Relaxed structures: In0.0625Al0.4375Ga0.5Sb/AlSb on In0.1875Ga0.8125Sb(001)

Each layer is strained to the substrate's lattice, and an alloy is one quasirandom cell.

Bulk In0.0625Al0.4375Ga0.5Sb, strained in its (001) plane (7 Al, 8 Ga, 1 In and 16 Sb atoms), relaxed in r2SCAN+rVV10:
32
Lattice="8.7497 0 0 0 8.7497 0 0 0 12.2719" pbc="T T T"
Al 4.38 4.378 0.765
Al 8.743 4.381 0.76
Ga 4.383 8.743 0.758
In 8.747 8.747 0.761
Sb 2.186 4.374 2.299
Sb 6.562 4.387 2.313
Sb 2.281 0.001 2.361
Sb 6.474 8.741 2.372
Al 2.204 2.198 3.861
Al 6.546 2.2 3.865
Al 2.202 6.552 3.856
Ga 6.544 6.555 3.865
Sb 0 2.176 5.379
Sb 4.374 2.198 5.41
Sb 4.382 6.55 5.4
Sb 8.739 6.573 5.369
Ga 4.38 4.379 6.913
Al 8.746 4.378 6.906
Ga 4.379 8.744 6.912
Ga 8.745 8.743 6.909
Sb 6.561 -0.001 8.436
Sb 2.208 4.384 8.417
Sb 6.541 4.375 8.427
Sb 2.188 8.739 8.426
Al 2.208 2.194 9.946
Ga 6.541 2.194 9.944
Ga 2.208 6.555 9.941
Ga 6.542 6.555 9.943
Sb 8.739 2.269 11.422
Sb 0 6.485 11.412
Sb 4.386 2.177 11.507
Sb 4.375 6.57 11.494

A superlattice of the two layers (36 Al, 10 Ga, 2 In and 48 Sb atoms), relaxed in r2SCAN:
96
Lattice="8.7497 0 0 0 8.7497 0 0 0 36.841" pbc="T T T"
Al 4.376 4.377 0.784
Al 8.748 4.378 0.776
In 0.001 8.748 0.769
Ga 4.38 8.746 0.77
Sb 2.186 4.374 2.316
Sb 6.563 4.381 2.322
Sb 2.281 0.001 2.374
Sb 6.475 8.744 2.378
Al 2.203 2.198 3.871
Al 6.547 2.199 3.874
Al 2.2 6.552 3.867
Ga 6.543 6.553 3.866
Sb 0 2.178 5.386
Sb 4.375 2.198 5.415
Sb 4.382 6.551 5.404
Sb 8.737 6.572 5.375
Ga 4.38 4.38 6.916
Al 8.746 4.379 6.912
Ga 4.379 8.745 6.915
Ga 8.745 8.745 6.913
Sb 6.561 0 8.44
Sb 2.207 4.384 8.422
Sb 6.542 4.376 8.432
Sb 2.188 8.74 8.43
Al 2.206 2.194 9.949
Ga 6.541 2.194 9.95
Ga 2.206 6.556 9.945
Ga 6.542 6.557 9.948
Sb 8.74 2.269 11.426
Sb 0 6.487 11.417
Sb 4.384 2.177 11.509
Sb 4.374 6.572 11.497
Al 4.379 4.379 13.033
Al 8.744 4.382 13.031
Ga 4.38 8.745 13.036
In 8.747 8.748 13.041
Sb 2.281 0.001 14.642
Sb 2.187 4.375 14.564
Sb 6.56 4.386 14.577
Sb 6.472 8.743 14.65
Al 2.206 2.206 16.13
Al 6.542 2.207 16.134
Al 2.205 6.545 16.127
Ga 6.54 6.548 16.132
Sb 0 2.187 17.642
Sb 8.741 6.563 17.636
Sb 4.373 2.209 17.685
Sb 4.378 6.541 17.678
Al 4.378 4.377 19.227
Al 8.746 4.377 19.177
Al 4.377 8.748 19.187
Al 8.746 8.748 19.177
Sb 6.565 -0.001 20.72
Sb 2.175 4.377 20.729
Sb 6.575 4.375 20.734
Sb 2.184 8.746 20.715
Al 2.183 2.184 22.254
Al 6.566 2.184 22.259
Al 2.183 6.565 22.258
Al 6.566 6.565 22.259
Sb 0.001 2.185 23.792
Sb 4.374 2.186 23.786
Sb 0 6.564 23.794
Sb 4.375 6.562 23.788
Al 0.001 0 25.323
Al 4.375 0 25.321
Al 0.001 4.374 25.324
Al 4.375 4.374 25.322
Sb 2.186 -0.001 26.853
Sb 6.564 -0.001 26.852
Sb 2.187 4.374 26.857
Sb 6.563 4.374 26.857
Al 2.184 2.184 28.387
Al 6.566 2.184 28.387
Al 2.184 6.564 28.387
Al 6.566 6.564 28.387
Sb 0.001 2.185 29.928
Sb 4.376 2.176 29.91
Sb 0.001 6.563 29.928
Sb 4.375 6.572 29.911
Al 4.376 4.374 31.418
Al 0.001 0 31.466
Al 4.375 0 31.459
Al 0.001 4.374 31.462
Sb 2.191 0.001 33
Sb 6.56 0 32.999
Sb 2.212 4.373 32.968
Sb 6.54 4.374 32.967
Al 2.209 2.2 34.52
Al 6.543 2.2 34.516
Al 2.209 6.549 34.515
Al 6.543 6.549 34.515
Sb 8.749 2.274 35.999
Sb 0.001 6.476 35.995
Sb 4.379 2.184 36.087
Sb 4.376 6.565 36.083
